Relaxed surfaces of Zn3PAs (P42/nmc)

Miller indices refer to the conventional cell with roughly a = 8.2 Å, c = 11.6 Å. A slab's termination, or an adsorbate's site, needn't be the most stable one. Unless it was free, the lattice is the bulk crystal's, which may come from another functional.

A (101) slab (16 As, 16 P and 48 Zn atoms), relaxed in r2SCAN:
80
Lattice="8.1897 0 0 0 14.1327 0 0 0 25.9127" pbc="T T F"
Zn 0 2.186 7.606
Zn 1.974 12.933 7.553
Zn 6.216 12.933 7.553
As 2.068 3.496 7.651
As 6.122 3.496 7.651
Zn 4.095 9.24 7.668
Zn 0 9.348 7.74
Zn 2.03 5.973 7.78
Zn 6.16 5.973 7.78
As 2.089 10.549 7.764
As 6.101 10.549 7.764
P 4.095 14.01 7.849
P 0 14.072 7.83
P 4.095 6.949 7.941
P 0 7.032 7.949
Zn 2.68 1.498 8.978
Zn 5.509 1.498 8.978
Zn 4.095 4.177 9.025
Zn 0 4.348 9.008
Zn 4.095 11.999 9.12
Zn 4.095 7.354 10.244
Zn 1.738 10.464 10.215
Zn 6.451 10.464 10.215
Zn 0 13.873 10.184
Zn 0 7.339 10.284
P 0 11.761 11.185
As 2.035 1.116 11.294
As 6.155 1.116 11.294
P 4.095 4.645 11.321
P 0 4.727 11.33
As 2.064 8.239 11.317
As 6.126 8.239 11.317
P 4.095 11.629 11.376
Zn 0 2.403 11.791
Zn 2.075 5.681 11.865
Zn 6.115 5.681 11.865
Zn 4.095 2.371 11.994
Zn 2.322 12.955 12.151
Zn 5.868 12.955 12.151
Zn 4.095 9.557 12.412
Zn 0 11.537 13.501
Zn 1.773 8.139 13.762
Zn 6.417 8.139 13.762
Zn 0 4.591 13.919
Zn 2.02 1.281 14.048
Zn 6.17 1.281 14.048
Zn 4.095 4.558 14.121
P 0 9.466 14.537
P 4.095 2.235 14.582
P 0 2.316 14.592
As 2.06 5.846 14.619
As 6.13 5.846 14.619
As 2.031 12.856 14.595
As 6.158 12.856 14.595
P 4.095 9.334 14.728
Zn 4.095 13.756 15.629
Zn 4.095 7.221 15.729
Zn 2.356 10.63 15.698
Zn 5.833 10.63 15.698
Zn 0 13.74 15.668
Zn 0 9.096 16.793
Zn 4.095 2.614 16.905
Zn 0 2.784 16.888
Zn 1.415 5.464 16.935
Zn 6.775 5.464 16.935
P 0 0.012 17.971
P 4.095 14.062 17.963
Zn 2.065 0.989 18.133
Zn 6.125 0.989 18.133
P 4.095 7.022 18.083
P 0 7.084 18.063
As 2.006 10.546 18.149
As 6.184 10.546 18.149
Zn 4.095 11.746 18.173
Zn 0 11.855 18.245
As 2.027 3.465 18.262
As 6.163 3.465 18.262
Zn 4.095 4.776 18.306
Zn 2.121 8.161 18.36
Zn 6.069 8.161 18.36

A (101) slab (16 As, 16 P and 48 Zn atoms), relaxed in r2SCAN with the first 38 atoms held:
80
Lattice="8.1897 0 0 0 14.1327 0 0 0 26.0748" pbc="T T F"
Zn 1.708 8.085 10.462
Zn 6.482 8.085 10.462
Zn 2.05 1.33 10.683
Zn 6.139 1.33 10.683
Zn 0 4.529 10.867
Zn 4.095 4.56 10.884
P 0 2.229 11.322
P 4.095 2.242 11.332
P 4.095 9.295 11.322
As 2.035 5.821 11.379
As 6.154 5.821 11.379
P 0 9.413 11.406
As 2.06 12.887 11.379
As 6.13 12.887 11.379
Zn 2.391 10.608 12.256
Zn 5.799 10.608 12.256
Zn 4.095 7.208 12.354
Zn 0 13.768 12.407
Zn 4.095 13.794 12.43
Zn 0 2.554 13.644
Zn 4.095 2.581 13.668
Zn 0 9.14 13.721
Zn 1.704 5.741 13.819
Zn 6.486 5.741 13.819
As 2.035 3.462 14.696
As 6.154 3.462 14.696
P 4.095 6.936 14.669
As 2.06 10.528 14.696
As 6.13 10.528 14.696
P 0 14.106 14.743
P 0 7.053 14.753
P 4.095 14.12 14.753
Zn 0 11.789 15.191
Zn 4.095 11.819 15.208
Zn 2.045 0.886 15.392
Zn 6.145 0.886 15.392
Zn 2.387 8.264 15.613
Zn 5.803 8.264 15.613
Zn 0 13.967 7.477
Zn 4.095 2.321 7.643
Zn 4.095 6.94 7.634
Zn 1.937 10.543 7.617
Zn 6.253 10.543 7.617
Zn 0 6.942 7.789
P 4.095 11.607 7.784
As 2.053 8.173 7.941
As 6.136 8.173 7.941
P 0 11.725 7.943
As 2.053 1.08 7.991
As 6.136 1.08 7.991
P 0 4.601 8.007
P 4.095 4.623 7.978
Zn 0 2.323 8.66
Zn 2.059 4.94 8.996
Zn 6.13 4.94 8.996
Zn 2.665 13.107 9.028
Zn 5.525 13.107 9.028
Zn 4.095 9.633 9.079
Zn 0 11.528 10.321
Zn 4.095 4.821 15.753
Zn 1.43 3.241 17.047
Zn 6.76 3.241 17.047
Zn 0 6.716 16.996
Zn 2.035 11.408 17.079
Zn 6.154 11.408 17.079
Zn 4.095 14.026 17.415
As 2.042 1.135 18.084
As 6.148 1.135 18.084
P 4.095 4.623 18.132
As 2.041 8.176 18.133
As 6.148 8.176 18.133
P 0 11.725 18.097
P 4.095 11.748 18.068
P 0 4.741 18.291
Zn 4.095 9.407 18.286
Zn 0 9.409 18.44
Zn 0 14.027 18.431
Zn 2.158 5.805 18.458
Zn 6.032 5.805 18.458
Zn 4.095 2.381 18.598
